Relaxed point defects in SiB3 (Imma)

Each is one defect in a periodic cell, named by the atoms that it adds and removes. Nearby atoms may have rearranged, and its site needn't be the most stable one. Unless it was free, the lattice is the bulk crystal's, which may come from another functional.

One interstitial Al atom (AlB96Si32, charge +3), loosely relaxed in r2SCAN:
129
Lattice="8.3643 0 6.2055 -8.3643 0 6.2055 0 -12.5546 0" pbc="T T T"
Si 0.01 -10.608 0.008
Si 0.001 -8.228 0.008
B -0.007 -11.619 1.702
B -0.004 -7.216 1.702
B -0.002 -5.409 1.676
B -0.007 -0.872 1.676
B -1.467 -12.533 2.135
B 1.455 -12.532 2.131
B -1.465 -6.302 2.132
B 1.458 -6.304 2.134
Si 1.887 -3.143 2.69
Si -1.955 -3.14 2.779
B -0.933 -11.139 3.108
B 0.92 -11.139 3.109
B -0.933 -7.698 3.106
B 0.92 -7.694 3.111
B -0.939 -4.872 3.078
B 0.917 -4.872 3.083
Si -4.185 -4.339 3.123
Si -4.196 -1.942 3.123
B -0.941 -1.41 3.08
B 0.915 -1.407 3.081
Si -1.937 -9.417 3.484
Si 1.922 -9.419 3.489
B -1.474 -6.266 4.052
B 1.45 -6.257 4.057
B -1.473 -0.013 4.055
B 1.45 -0.025 4.056
B -0.008 -11.681 4.516
B -0.011 -7.155 4.515
B -0.018 -5.351 4.481
B -0.016 -0.93 4.481
B -4.19 -11.683 4.773
B 4.174 -11.678 4.769
B -4.193 -7.153 4.774
B 4.172 -7.158 4.769
B -4.193 -5.351 4.808
B 4.174 -5.356 4.816
B -4.191 -0.93 4.808
B 4.173 -0.925 4.816
B -5.657 -6.266 5.228
B -2.728 -6.268 5.225
B 2.699 -6.259 5.23
B 5.647 -6.262 5.229
Al 4.173 -3.14 5.249
B -5.655 -0.013 5.225
B -2.727 -0.015 5.227
B 2.7 -0.02 5.229
B 5.647 -0.022 5.23
Si -6.125 -9.417 5.783
Si -2.257 -9.419 5.785
Si 2.231 -9.417 5.797
Si 6.116 -9.419 5.796
B -5.121 -11.133 6.172
B -3.262 -11.132 6.174
B 3.242 -11.144 6.174
B 5.104 -11.144 6.177
Si -0.02 -10.608 6.213
Si -0.029 -8.228 6.213
B -5.121 -7.703 6.174
B -3.262 -7.702 6.172
B 3.241 -7.692 6.177
B 5.103 -7.691 6.174
B -5.124 -4.878 6.21
B -3.257 -4.877 6.207
B 3.21 -4.881 6.246
B 5.138 -4.881 6.244
Si -8.29 -4.357 6.173
Si -0.079 -4.356 6.174
Si -8.301 -1.925 6.173
Si -0.09 -1.924 6.173
B -5.126 -1.404 6.208
B -3.259 -1.403 6.21
B 3.208 -1.4 6.244
B 5.136 -1.4 6.245
Si -6.1 -3.14 6.595
Si -2.282 -3.141 6.596
Si 2.103 -3.14 6.679
Si 6.244 -3.141 6.677
B -5.662 -12.52 7.156
B -2.724 -12.522 7.159
B 2.701 -12.524 7.175
B 5.642 -12.526 7.177
B -5.659 -6.313 7.159
B -2.721 -6.315 7.156
B 2.704 -6.31 7.177
B 5.645 -6.312 7.176
B -4.193 -11.601 7.579
B 4.172 -11.626 7.589
B -4.19 -7.235 7.579
B 4.174 -7.21 7.589
B -4.189 -5.456 7.586
B 4.175 -5.413 7.637
B 4.171 -0.868 7.636
B -4.194 -0.825 7.586
B -0.014 -11.618 7.907
B -0.011 -7.218 7.907
B -0.012 -5.41 7.881
B -0.016 -0.87 7.881
B -1.476 -12.531 8.339
B 1.446 -12.533 8.338
B -1.474 -6.304 8.336
B 1.449 -6.304 8.34
Si -1.905 -3.139 8.895
Si 1.934 -3.141 8.989
Si -4.175 -4.338 9.242
Si -4.209 -1.944 9.241
B -0.938 -11.141 9.317
B 0.914 -11.136 9.311
Si -4.186 -10.602 9.276
Si 4.18 -10.605 9.282
Si -4.196 -8.234 9.276
Si 4.167 -8.231 9.282
B -0.938 -7.697 9.315
B 0.914 -7.698 9.314
B -0.933 -4.875 9.286
B 0.923 -4.872 9.285
B -0.935 -1.408 9.288
B 0.921 -1.408 9.283
Si -1.94 -9.417 9.698
Si 1.92 -9.419 9.692
B -1.469 -6.257 10.261
B 1.455 -6.269 10.26
B -1.468 -0.023 10.263
B 1.456 -0.014 10.258
B -0.007 -11.68 10.721
B -0.011 -7.156 10.721
B -0.002 -5.352 10.686
B -0.001 -0.93 10.686

One interstitial Al atom (AlB96Si32, charge +1), loosely relaxed in r2SCAN:
129
Lattice="8.3643 0 6.2055 -8.3643 0 6.2055 0 -12.5546 0" pbc="T T T"
Si 0.004 -10.601 0.006
Si 0.023 -8.223 0.016
B -0.049 -11.589 1.705
B 0.018 -7.204 1.712
B 0.017 -5.401 1.682
B -0.096 -0.823 1.663
B -1.531 -12.476 2.13
B 1.398 -12.531 2.134
B -1.441 -6.295 2.143
B 1.483 -6.282 2.148
Si -1.962 -3.128 2.764
Si 1.747 -3.039 2.756
Si 3.79 -2.005 3.046
B -0.975 -11.103 3.114
B 0.891 -11.133 3.113
B -0.914 -7.683 3.118
B 0.943 -7.68 3.118
B -0.916 -4.859 3.081
B 0.936 -4.838 3.091
Si -4.169 -4.34 3.125
Si -4.196 -1.939 3.126
B 0.755 -1.405 3.052
B -1.034 -1.349 3.07
Si -1.942 -9.388 3.505
Si 1.924 -9.415 3.487
B 1.391 -0.029 4.049
B -1.529 -12.53 4.06
B -1.452 -6.253 4.06
B 1.48 -6.237 4.056
B -0.046 -11.663 4.515
B 0.014 -7.14 4.521
B 0.003 -5.34 4.484
B -0.086 -0.909 4.475
B -4.203 -11.688 4.793
B 4.137 -11.687 4.765
B -4.162 -7.146 4.793
B 4.226 -7.147 4.765
B -4.168 -5.336 4.831
B 4.256 -5.348 4.787
B -4.197 -0.943 4.831
B 4.108 -0.93 4.787
Al 4.182 -3.14 5.146
B -2.701 -6.257 5.24
B 5.71 -6.262 5.234
B 2.755 -6.248 5.212
B -5.664 -0.023 5.24
B 2.654 -0.017 5.234
B 5.609 -0.031 5.212
B -5.616 -6.268 5.258
B -2.749 -0.012 5.258
Si -6.108 -9.414 5.812
Si -2.257 -9.42 5.814
Si 2.24 -9.401 5.793
Si 6.124 -9.433 5.793
B -5.136 -11.144 6.193
B -3.277 -11.142 6.2
B 3.209 -11.142 6.172
B 5.074 -11.146 6.159
Si -0.023 -10.611 6.221
Si -0.005 -8.233 6.211
B -5.088 -7.692 6.201
B -3.229 -7.69 6.193
B 3.289 -7.688 6.159
B 5.154 -7.692 6.172
B -5.095 -4.863 6.249
B -3.229 -4.869 6.228
B 3.273 -4.878 6.227
B 5.173 -4.887 6.243
Si -8.253 -4.355 6.168
Si -0.034 -4.356 6.184
Si -8.331 -1.923 6.184
Si -0.112 -1.925 6.168
B -5.136 -1.41 6.228
B -3.27 -1.417 6.249
B 3.191 -1.392 6.243
B 5.09 -1.401 6.227
Si -2.25 -3.152 6.678
Si -6.115 -3.128 6.681
Si 2.13 -3.143 6.656
Si 6.233 -3.136 6.659
B -5.685 -12.535 7.172
B -2.744 -12.536 7.184
B 2.68 -12.517 7.177
B 5.604 -12.51 7.156
B -5.621 -6.298 7.184
B -2.68 -6.299 7.172
B 2.76 -6.324 7.157
B 5.683 -6.316 7.177
B -4.212 -11.623 7.6
B 4.147 -11.616 7.584
B -4.153 -7.211 7.6
B 4.217 -7.218 7.584
B -4.157 -5.418 7.635
B 4.213 -5.418 7.632
B -4.208 -0.861 7.635
B 4.151 -0.861 7.632
B -0.019 -11.63 7.917
B 0.048 -7.245 7.91
B 0.095 -5.456 7.868
B -0.017 -0.878 7.887
B 1.44 -12.539 8.348
B 1.53 -6.359 8.335
B -1.399 -6.303 8.339
B -1.484 -12.551 8.353
Si -1.746 -3.24 8.963
Si 1.962 -3.151 8.973
B -0.943 -11.154 9.323
B 0.913 -11.15 9.323
Si -4.206 -10.604 9.282
Si 4.183 -10.609 9.293
Si -4.16 -8.23 9.282
Si 4.18 -8.225 9.293
B -0.892 -7.701 9.318
B 0.974 -7.731 9.319
B -0.756 -4.875 9.257
B 1.033 -4.93 9.275
Si -3.793 -4.274 9.251
B -0.937 -1.44 9.297
B 0.916 -1.42 9.286
Si -1.925 -9.418 9.692
Si 1.942 -9.446 9.712
B -1.392 -6.251 10.254
B 1.528 -6.304 10.265
B -1.481 -0.042 10.262
B 1.452 -0.026 10.266
B -0.014 -11.694 10.726
B 0.045 -7.171 10.72
B 0.086 -5.37 10.68
B -0.003 -0.939 10.689

One interstitial Al atom (AlB96Si32, charge +2, atomic moments summing to 0.5 μB), loosely relaxed in r2SCAN:
129
Lattice="8.3643 0 6.2055 -8.3643 0 6.2055 0 -12.5546 0" pbc="T T T"
Si 0.01 -10.604 0.009
Si 0.016 -8.226 0.016
B -0.024 -11.602 1.706
B 0.011 -7.208 1.71
B 0.01 -5.404 1.683
B -0.047 -0.846 1.672
B -1.495 -12.503 2.134
B 1.431 -12.529 2.135
B -1.449 -6.298 2.142
B 1.474 -6.29 2.144
Si 1.815 -3.087 2.723
Si -1.955 -3.133 2.775
Si 3.886 -1.966 3.046
B -0.95 -11.12 3.113
B 0.909 -11.133 3.114
B -0.918 -7.69 3.115
B 0.937 -7.684 3.117
B -0.923 -4.865 3.082
B 0.932 -4.851 3.09
Si -4.175 -4.339 3.127
Si -4.191 -1.941 3.127
B -0.985 -1.378 3.077
B 0.837 -1.401 3.07
Si -1.937 -9.401 3.499
Si 1.927 -9.415 3.492
B -1.498 -12.547 4.06
B -1.459 -6.259 4.06
B 1.471 -6.244 4.059
B 1.422 -0.023 4.057
B -0.025 -11.669 4.518
B 0.007 -7.146 4.521
B -0.003 -5.345 4.485
B -0.049 -0.917 4.481
B -4.191 -11.685 4.786
B 4.158 -11.682 4.77
B 4.205 -7.152 4.77
B -4.174 -7.149 4.786
B 4.225 -5.353 4.804
B -4.176 -5.343 4.823
B -4.188 -0.936 4.823
B 4.138 -0.927 4.803
B -5.632 -6.266 5.247
B -2.71 -6.262 5.235
B 2.734 -6.251 5.22
B 5.685 -6.263 5.237
Al 4.181 -3.139 5.191
B -5.654 -0.017 5.235
B -2.733 -0.013 5.247
B 2.678 -0.016 5.237
B 5.629 -0.028 5.22
Si -6.112 -9.416 5.803
Si -2.253 -9.418 5.803
Si 2.24 -9.408 5.795
Si 6.123 -9.426 5.795
B -5.123 -11.139 6.186
B -3.264 -11.137 6.191
B 3.23 -11.142 6.177
B 5.094 -11.145 6.169
Si -0.017 -10.608 6.221
Si -0.011 -8.23 6.214
B -5.101 -7.697 6.191
B -3.242 -7.695 6.186
B 3.27 -7.688 6.169
B 5.134 -7.692 6.177
B -5.105 -4.87 6.233
B -3.24 -4.873 6.221
B 3.249 -4.878 6.236
B 5.16 -4.884 6.248
Si -8.27 -4.356 6.174
Si -0.054 -4.356 6.181
Si -8.31 -1.923 6.181
Si -0.094 -1.924 6.174
B -5.125 -1.406 6.221
B -3.26 -1.409 6.233
B 3.203 -1.395 6.248
B 5.115 -1.401 6.236
Si -6.102 -3.133 6.646
Si -2.262 -3.147 6.641
Si 2.124 -3.141 6.675
Si 6.24 -3.138 6.669
B -5.667 -12.528 7.167
B -2.729 -12.529 7.175
B 2.695 -12.519 7.181
B 5.628 -12.519 7.167
B -5.636 -6.305 7.175
B -2.698 -6.306 7.167
B 2.736 -6.315 7.167
B 5.668 -6.315 7.181
B -4.196 -11.613 7.593
B 4.165 -11.62 7.589
B -4.168 -7.221 7.593
B 4.199 -7.214 7.589
B -4.172 -5.436 7.615
B 4.198 -5.415 7.638
B 4.165 -0.864 7.637
B -4.193 -0.844 7.615
B -0.012 -11.626 7.916
B 0.023 -7.232 7.911
B 0.047 -5.434 7.877
B -0.011 -0.875 7.888
B -1.475 -12.544 8.349
B 1.448 -12.536 8.347
B -1.432 -6.305 8.341
B 1.494 -6.331 8.339
Si -1.816 -3.192 8.93
Si 1.952 -3.146 8.971
B -0.937 -11.15 9.323
B 0.918 -11.144 9.321
Si -4.191 -10.602 9.282
Si 4.187 -10.606 9.291
Si -4.174 -8.232 9.282
Si 4.177 -8.227 9.291
B -0.909 -7.701 9.32
B 0.949 -7.714 9.319
B -0.838 -4.878 9.275
B 0.984 -4.902 9.283
Si -3.888 -4.314 9.251
B -0.933 -1.428 9.296
B 0.922 -1.415 9.288
Si -1.927 -9.419 9.698
Si 1.936 -9.433 9.704
B -1.423 -6.257 10.262
B 1.498 -6.287 10.265
B -1.472 -0.035 10.264
B 1.458 -0.02 10.265
B -0.008 -11.688 10.726
B 0.024 -7.165 10.724
B 0.048 -5.362 10.687
B 0.002 -0.935 10.69

One interstitial F atom (B96FSi32, charge +1), loosely relaxed in r2SCAN:
129
Lattice="8.3643 0 6.2055 -8.3643 0 6.2055 0 -12.5546 0" pbc="T T T"
Si 0.004 -10.6 0.013
Si -0.006 -8.235 0.012
B 0.005 -11.606 1.707
B 0.006 -7.23 1.707
B -0.009 -5.431 1.656
B -0.012 -0.85 1.658
B -1.46 -12.517 2.134
B 1.465 -12.526 2.112
B -1.458 -6.317 2.132
B 1.467 -6.311 2.112
Si -1.919 -3.14 2.698
B 0.917 -4.883 3.007
Si 1.92 -3.139 2.958
B 0.915 -1.397 3.007
B -0.911 -11.139 3.122
B 0.944 -11.145 3.116
B -0.912 -7.697 3.12
B 0.943 -7.69 3.116
B -0.927 -4.874 3.066
Si -4.142 -4.34 3.108
Si -4.155 -1.941 3.11
B -0.929 -1.408 3.069
Si -1.912 -9.417 3.515
Si 1.943 -9.419 3.502
B -1.447 -6.257 4.061
B 1.475 -6.243 4.055
B -1.446 -0.022 4.063
B 1.475 -0.039 4.055
B 0.021 -11.696 4.519
B 0.018 -7.14 4.518
B 0.016 -5.323 4.475
B 0.016 -0.957 4.477
F 2.097 -3.141 4.651
B -4.162 -11.673 4.779
B 4.178 -11.697 4.784
B -4.165 -7.163 4.779
B 4.176 -7.14 4.784
B -4.16 -5.362 4.806
B 4.18 -5.324 4.826
B 4.181 -0.958 4.828
B -4.16 -0.918 4.807
B -5.631 -6.272 5.231
B -2.703 -6.269 5.237
B 5.643 -6.259 5.24
B 2.721 -6.242 5.248
B -5.631 -0.008 5.23
B -2.702 -0.013 5.239
B 2.721 -0.038 5.248
B 5.643 -0.024 5.242
Si -6.106 -9.417 5.807
Si -2.23 -9.418 5.811
Si 2.253 -9.417 5.801
Si 6.108 -9.419 5.786
Si -6.109 -3.141 5.84
B -5.097 -11.138 6.181
B -3.241 -11.138 6.189
B 3.254 -11.146 6.186
B 5.108 -11.139 6.183
Si 0.024 -10.614 6.221
Si 0.012 -8.222 6.219
B -5.098 -7.698 6.182
B -3.242 -7.696 6.187
B 3.252 -7.691 6.187
B 5.108 -7.697 6.18
B -5.099 -4.872 6.211
B -3.241 -4.874 6.21
B 5.125 -4.873 6.234
Si -0.05 -4.341 6.218
Si -0.06 -1.939 6.219
Si 8.34 -1.94 6.194
B -5.1 -1.41 6.212
B -3.243 -1.406 6.213
B 5.124 -1.408 6.237
B 3.281 -4.884 6.296
Si 2.273 -3.142 6.343
B 3.28 -1.397 6.296
Si -2.258 -3.141 6.61
Si 6.115 -3.141 6.604
B -5.641 -12.538 7.151
B -2.71 -12.532 7.166
B 2.73 -12.524 7.19
B 5.655 -12.518 7.171
B -5.639 -6.296 7.151
B -2.709 -6.305 7.164
B 2.732 -6.31 7.191
B 5.656 -6.319 7.168
B -4.179 -11.626 7.59
B 4.191 -11.606 7.596
B -4.178 -7.21 7.589
B 4.192 -7.23 7.595
B -4.173 -5.406 7.609
B 4.209 -5.431 7.644
B -4.175 -0.874 7.611
B 4.206 -0.85 7.646
B 0.01 -11.626 7.918
B 0.011 -7.211 7.918
B 0.007 -5.407 7.897
B 0.005 -0.874 7.898
B -1.459 -12.531 8.344
B -1.458 -6.304 8.341
B 1.471 -12.539 8.356
B 1.473 -6.298 8.357
Si -1.91 -3.14 8.895
B -0.926 -11.139 9.32
B 0.93 -11.137 9.326
Si -4.18 -10.614 9.289
Si 4.202 -10.6 9.29
Si -4.191 -8.222 9.287
Si 4.193 -8.237 9.289
B -0.927 -7.698 9.318
B 0.929 -7.698 9.327
B -0.925 -4.875 9.295
B 0.932 -4.872 9.296
Si -4.11 -4.342 9.289
Si -4.12 -1.941 9.29
B -0.927 -1.407 9.297
B 0.931 -1.409 9.297
Si -1.937 -9.418 9.696
Si 1.938 -9.419 9.7
Si 1.942 -3.14 9.667
B -1.466 -6.268 10.268
B 1.463 -6.273 10.277
B -1.466 -0.012 10.27
B 1.463 -0.009 10.277
B -0.003 -11.673 10.729
B -0.005 -7.163 10.728
B -0.008 -5.363 10.7
B -0.008 -0.919 10.702
Si -0.011 -4.341 12.398

One interstitial F atom (B96FSi32, atomic moments summing to 0.5 μB), loosely relaxed in r2SCAN:
129
Lattice="8.3643 0 6.2055 -8.3643 0 6.2055 0 -12.5546 0" pbc="T T T"
Si 0.02 -10.606 0.018
Si 0.009 -8.227 0.017
B 0.013 -11.604 1.717
B 0.014 -7.23 1.716
B 0.002 -5.431 1.67
B -0.002 -0.848 1.67
B -1.45 -12.513 2.141
B 1.47 -12.532 2.129
B -1.449 -6.319 2.138
B 1.47 -6.305 2.131
Si -1.902 -3.139 2.687
Si 1.901 -3.141 2.696
B 0.919 -4.866 3.042
B 0.918 -1.413 3.04
B -0.908 -11.136 3.129
B 0.95 -11.146 3.125
Si -4.153 -10.601 3.096
Si -4.164 -8.232 3.096
B -0.91 -7.699 3.126
B 0.948 -7.688 3.127
B -0.919 -4.88 3.076
Si -4.13 -4.342 3.122
Si -4.142 -1.938 3.124
B -0.919 -1.401 3.079
Si -1.91 -9.417 3.519
Si 1.947 -9.418 3.509
B -1.447 -6.262 4.07
B 1.477 -6.24 4.069
B -1.445 -0.016 4.073
B 1.479 -0.042 4.067
B 0.022 -11.692 4.527
B 0.018 -7.142 4.526
B 0.012 -5.335 4.487
B 0.014 -0.944 4.488
F 2.126 -3.134 4.666
B -4.163 -11.682 4.788
B 4.199 -11.69 4.792
B -4.168 -7.151 4.788
B 4.195 -7.144 4.791
B -4.165 -5.349 4.821
B 4.202 -5.336 4.83
B -4.163 -0.93 4.822
B 4.205 -0.944 4.832
B -5.63 -6.257 5.242
B -2.704 -6.264 5.242
B 5.661 -6.263 5.248
B -5.628 -0.02 5.24
B -2.702 -0.016 5.245
B 2.737 -6.245 5.252
B 2.739 -0.035 5.252
B 5.663 -0.018 5.251
Si -6.097 -9.416 5.809
Si -2.234 -9.417 5.809
Si 2.263 -9.416 5.806
Si 6.128 -9.418 5.795
B -5.095 -11.141 6.19
B -3.238 -11.138 6.194
B 3.268 -11.142 6.191
B 5.126 -11.134 6.193
Si 0.023 -10.611 6.223
Si 0.011 -8.224 6.223
B -5.097 -7.692 6.191
B -3.24 -7.694 6.191
B 3.267 -7.694 6.192
B 5.125 -7.7 6.189
B -5.096 -4.866 6.225
B -3.241 -4.87 6.225
B 5.138 -4.877 6.241
Si -8.334 -4.333 6.188
Si -0.035 -4.336 6.207
Si -0.047 -1.944 6.208
B -5.096 -1.413 6.222
B -3.241 -1.407 6.227
B 5.137 -1.402 6.245
B 3.302 -4.887 6.29
B 3.302 -1.393 6.291
Si 2.305 -3.141 6.361
Si -6.096 -3.138 6.601
Si -2.256 -3.141 6.623
Si 6.137 -3.141 6.606
B -5.632 -12.534 7.169
B -2.706 -12.53 7.174
B 2.744 -12.521 7.189
B 5.667 -12.513 7.18
B -5.631 -6.298 7.171
B -2.705 -6.305 7.172
B 2.746 -6.312 7.19
B 5.668 -6.323 7.176
B -4.17 -11.619 7.597
B 4.203 -11.599 7.603
B -4.169 -7.215 7.597
B 4.205 -7.235 7.602
B -4.163 -5.412 7.63
B 4.22 -5.438 7.649
B -4.166 -0.867 7.631
B 4.216 -0.841 7.651
B 0.015 -11.618 7.923
B 0.016 -7.217 7.922
B 0.01 -5.414 7.888
B 0.007 -0.866 7.89
B 1.478 -12.531 8.349
B -1.45 -6.303 8.347
B 1.479 -6.305 8.35
B -1.451 -12.529 8.35
Si -1.923 -3.138 8.924
Si 1.961 -3.139 9.021
B -0.913 -11.14 9.329
B 0.943 -11.139 9.33
Si -4.167 -10.613 9.297
Si -4.178 -8.222 9.296
B -0.914 -7.694 9.326
B 0.942 -7.693 9.331
B -0.915 -4.867 9.29
B 0.939 -4.873 9.283
Si -4.154 -4.327 9.318
Si -4.162 -1.952 9.318
B -0.916 -1.413 9.294
B 0.939 -1.406 9.283
Si -1.919 -9.416 9.707
Si 1.946 -9.418 9.716
B -1.45 -6.259 10.273
B 1.477 -6.26 10.274
B -1.448 -0.018 10.276
B 1.478 -0.02 10.274
B 0.015 -11.685 10.732
B 0.012 -7.149 10.731
B 0.011 -5.342 10.697
B 0.013 -0.936 10.698
Si 0.019 -1.946 12.395

One interstitial S atom (B96SSi32), loosely relaxed in r2SCAN:
129
Lattice="8.3643 0 6.2055 -8.3643 0 6.2055 0 -12.5546 0" pbc="T T T"
Si 0.008 -10.604 0.016
Si -0.003 -8.234 0.016
B -0.032 -11.588 1.716
B -0.03 -7.248 1.717
B -0.094 -5.47 1.653
B -0.097 -0.81 1.652
B 1.418 -12.546 2.119
B 1.419 -6.291 2.122
B -1.508 -12.468 2.164
B -1.507 -6.367 2.162
Si 1.467 -3.141 2.491
Si -1.978 -3.14 2.713
B 0.772 -4.871 3.016
B 0.772 -1.41 3.013
B -0.934 -11.114 3.14
B 0.928 -11.148 3.114
B -0.935 -7.721 3.138
B 0.927 -7.687 3.117
B -1.008 -4.918 3.076
Si -4.181 -4.342 3.128
Si -4.191 -1.94 3.128
B -1.009 -1.364 3.077
Si -1.947 -9.418 3.532
Si 1.931 -9.419 3.496
S 3.033 -3.142 3.846
B 1.457 -6.225 4.035
B 1.459 -0.058 4.032
B -1.482 -12.541 4.084
B -1.484 -6.293 4.083
B 0.01 -11.691 4.524
B 0.006 -7.145 4.525
B -0.036 -5.348 4.476
B -0.034 -0.933 4.475
B -4.186 -11.68 4.8
B 4.217 -11.633 4.816
B -4.189 -7.156 4.801
B 4.214 -7.203 4.816
B 4.294 -5.451 4.849
B -4.177 -5.349 4.829
B -4.174 -0.932 4.829
B 4.296 -0.831 4.849
B 2.748 -6.249 5.213
B 2.749 -0.031 5.211
B 5.698 -12.498 5.311
B -5.643 -6.255 5.253
B -2.726 -6.282 5.256
B 5.696 -6.34 5.308
B -5.641 -0.025 5.251
B -2.724 -0.001 5.258
Si -6.121 -9.417 5.816
Si -2.253 -9.418 5.827
Si 2.234 -9.417 5.799
Si 6.133 -9.418 5.821
B -5.122 -11.143 6.2
B -3.266 -11.13 6.203
B 3.241 -11.13 6.189
B 5.113 -11.095 6.234
Si 0.016 -10.611 6.22
Si 0.006 -8.226 6.22
B -5.123 -7.694 6.202
B -3.268 -7.705 6.202
B 3.24 -7.707 6.192
B 5.111 -7.741 6.233
B -5.104 -4.865 6.236
B -3.245 -4.874 6.229
B 3.303 -4.891 6.233
Si 0.014 -4.331 6.177
Si 8.315 -4.347 6.17
Si 0.002 -1.949 6.177
Si 8.304 -1.931 6.17
B -5.105 -1.416 6.235
B -3.246 -1.406 6.231
B 3.302 -1.391 6.231
B 5.144 -4.911 6.252
B 5.143 -1.369 6.254
Si -6.146 -3.14 6.517
Si -2.242 -3.141 6.614
Si 2.315 -3.14 6.62
Si 6.108 -3.142 6.611
B -5.662 -12.543 7.176
B -2.718 -12.518 7.17
B 2.726 -12.526 7.163
B 5.634 -12.478 7.207
B 5.635 -6.36 7.205
B -5.661 -6.291 7.177
B -2.718 -6.319 7.169
B 2.727 -6.308 7.166
B -4.195 -11.616 7.606
B 4.162 -11.588 7.609
B -4.194 -7.219 7.606
B 4.164 -7.248 7.61
B -4.174 -5.426 7.627
B 4.19 -5.441 7.643
B -4.177 -0.855 7.627
B 4.186 -0.84 7.643
B 0.011 -11.612 7.919
B 0.012 -7.223 7.919
B 0.014 -5.419 7.879
B 0.011 -0.862 7.879
B -1.455 -12.52 8.346
B 1.472 -12.532 8.336
B -1.454 -6.314 8.344
B 1.473 -6.305 8.338
Si -1.889 -3.139 8.916
Si 1.947 -3.141 8.927
B -0.908 -11.131 9.328
B 0.95 -11.139 9.321
Si -4.168 -10.601 9.301
Si 4.171 -10.605 9.313
Si -4.179 -8.235 9.301
Si 4.165 -8.232 9.314
B -0.91 -7.705 9.327
B 0.948 -7.695 9.324
B -0.901 -4.884 9.289
B 0.941 -4.873 9.288
B -0.901 -1.396 9.29
B 0.941 -1.407 9.285
Si -3.882 -4.525 9.362
Si -3.885 -1.757 9.361
Si -1.919 -9.417 9.718
Si 1.941 -9.418 9.719
B -1.437 -12.544 10.294
B -1.439 -6.29 10.292
B 1.478 -6.259 10.273
B 1.481 -0.023 10.27
B 0.03 -11.674 10.727
B 0.026 -7.161 10.728
B 0.011 -5.357 10.69
B 0.013 -0.924 10.69

One interstitial S atom (B96SSi32, charge +2), loosely relaxed in r2SCAN:
129
Lattice="8.3643 0 6.2055 -8.3643 0 6.2055 0 -12.5546 0" pbc="T T T"
B 0.034 -11.619 1.704
B 0.036 -7.215 1.704
B 0.023 -5.409 1.677
B 0.019 -0.87 1.677
B -1.433 -12.517 2.12
B 1.484 -12.546 2.135
B -1.431 -6.316 2.118
B 1.486 -6.29 2.137
Si -1.892 -3.139 2.667
Si 1.953 -3.14 2.663
B 0.962 -11.15 3.118
B -0.894 -11.136 3.108
B -0.895 -7.7 3.105
B 0.962 -7.683 3.119
B -0.92 -4.878 3.066
B 0.941 -4.851 3.078
Si -4.084 -4.342 3.093
Si -4.098 -1.939 3.094
B -0.921 -1.403 3.069
B 0.939 -1.427 3.076
Si -1.907 -9.417 3.485
Si 1.957 -9.418 3.498
B -1.451 -6.272 4.044
B -1.449 -0.006 4.046
B 1.486 -6.229 4.071
B 1.487 -0.052 4.07
B 0.027 -11.689 4.515
B 0.024 -7.145 4.515
B -0.004 -5.343 4.478
B -0.003 -0.937 4.479
B -4.167 -11.671 4.766
B 4.213 -11.67 4.769
B -4.17 -7.162 4.767
B 4.21 -7.165 4.769
B -4.17 -5.36 4.789
B 4.277 -5.385 4.764
B -4.168 -0.918 4.788
B 4.278 -0.896 4.764
B 5.695 -12.528 5.222
B -5.633 -6.268 5.223
B -2.707 -6.275 5.221
B 5.694 -6.308 5.22
B 2.764 -6.225 5.222
B 2.765 -0.054 5.221
B -5.632 -0.009 5.22
B -2.707 -0.005 5.223
S 2.64 -3.139 5.738
Si -6.1 -9.415 5.774
Si -2.228 -9.417 5.79
Si 2.272 -9.416 5.818
Si 6.134 -9.418 5.794
B 3.267 -11.17 6.178
B -5.099 -11.135 6.171
B -3.242 -11.131 6.176
B 5.129 -11.132 6.18
Si -8.326 -10.601 6.213
Si 0.032 -10.609 6.204
Si -8.334 -8.231 6.213
Si 0.02 -8.224 6.205
B -5.1 -7.699 6.174
B -3.242 -7.701 6.174
B 3.266 -7.665 6.18
B 5.128 -7.703 6.179
B -5.108 -4.879 6.196
B -3.273 -4.892 6.201
B 5.218 -4.89 6.177
B 3.436 -4.842 6.165
Si -0.369 -4.355 6.158
Si -0.37 -1.926 6.157
B -5.108 -1.401 6.193
B -3.274 -1.385 6.202
B 3.435 -1.438 6.164
B 5.217 -1.389 6.18
Si -6.115 -3.139 6.522
Si 6.185 -3.141 6.564
Si -2.372 -3.14 6.68
B 5.693 -12.518 7.149
B 5.694 -6.317 7.147
B 2.755 -6.229 7.139
B 2.753 -0.049 7.137
B -5.637 -12.529 7.153
B -2.713 -12.521 7.16
B -5.635 -6.303 7.155
B -2.711 -6.313 7.158
Si 1.275 -3.143 7.35
B 4.201 -11.652 7.579
B -4.175 -11.611 7.58
B -4.173 -7.223 7.58
B 4.203 -7.181 7.58
B -4.177 -5.419 7.605
B 4.257 -5.379 7.595
B -4.181 -0.86 7.606
B 4.254 -0.9 7.595
B 0.031 -11.634 7.89
B 0.033 -7.2 7.891
B 0.008 -5.388 7.901
B 0.004 -0.891 7.901
B -1.456 -12.528 8.336
B -1.453 -6.304 8.333
B 1.49 -6.263 8.322
B 1.487 -0.017 8.32
Si -1.943 -3.139 8.966
B -0.893 -11.127 9.293
B 0.967 -11.145 9.288
Si -4.166 -10.603 9.275
Si 4.208 -10.613 9.264
Si -4.176 -8.232 9.275
Si 4.197 -8.219 9.265
B -0.893 -7.708 9.292
B 0.967 -7.687 9.29
B -0.927 -4.875 9.31
B 0.922 -4.876 9.336
Si -4.16 -4.345 9.293
Si -4.172 -1.935 9.293
B -0.929 -1.405 9.312
B 0.92 -1.401 9.333
Si 1.997 -3.138 9.496
Si -1.911 -9.416 9.683
Si 1.969 -9.418 9.67
B -1.435 -12.535 10.257
B -1.435 -6.297 10.256
B 1.479 -6.273 10.264
B 1.479 -0.007 10.262
B 0.028 -11.653 10.706
B 0.025 -7.181 10.707
B -0.002 -5.387 10.713
B -0.001 -0.892 10.713
Si 0.027 -4.348 12.389
Si 0.016 -1.931 12.389
